Relaxed structures from a DFT study of perovskite LaScO3; (110) film at +2% biaxial strain

They can include metastable forms, forms that only their symmetry keeps from distorting, and reference structures, such as a clean host or a free molecule. Many lattices were held, and may come from another functional. Learned potentials proposed many of the starting structures, and made any amorphous part.

A crystal, started in the perovskite structure (LaScO3), relaxed in PBEsol while clamped as a (110) film:
{"group": "Pnma", "cell": {"a": 5.809, "b": 8.215, "c": 5.569}, "sites": [["La", "4c", 0.0486, 0.75, 0.9849], ["O", "4c", 0.0347, 0.25, 0.5992], ["O", "8d", 0.2037, 0.0548, 0.2025], ["Sc", "4b", 0, 0, 0.5]]}

A crystal, started in the perovskite structure (LaScO3), relaxed in r2SCAN+rVV10 while clamped as a (110) film:
{"group": "Pnma", "cell": {"a": 5.83, "b": 8.245, "c": 5.594}, "sites": [["La", "4c", 0.0466, 0.75, 0.9861], ["O", "4c", 0.0325, 0.25, 0.5963], ["O", "8d", 0.2035, 0.0528, 0.2022], ["Sc", "4b", 0, 0, 0.5]]}

A crystal, started in the perovskite structure (LaScO3), relaxed in LDA while clamped as a (110) film:
{"group": "Pnma", "cell": {"a": 5.76, "b": 8.145, "c": 5.523}, "sites": [["La", "4c", 0.0488, 0.75, 0.9853], ["O", "4c", 0.0332, 0.25, 0.5968], ["O", "8d", 0.2035, 0.0537, 0.2022], ["Sc", "4b", 0, 0, 0.5]]}
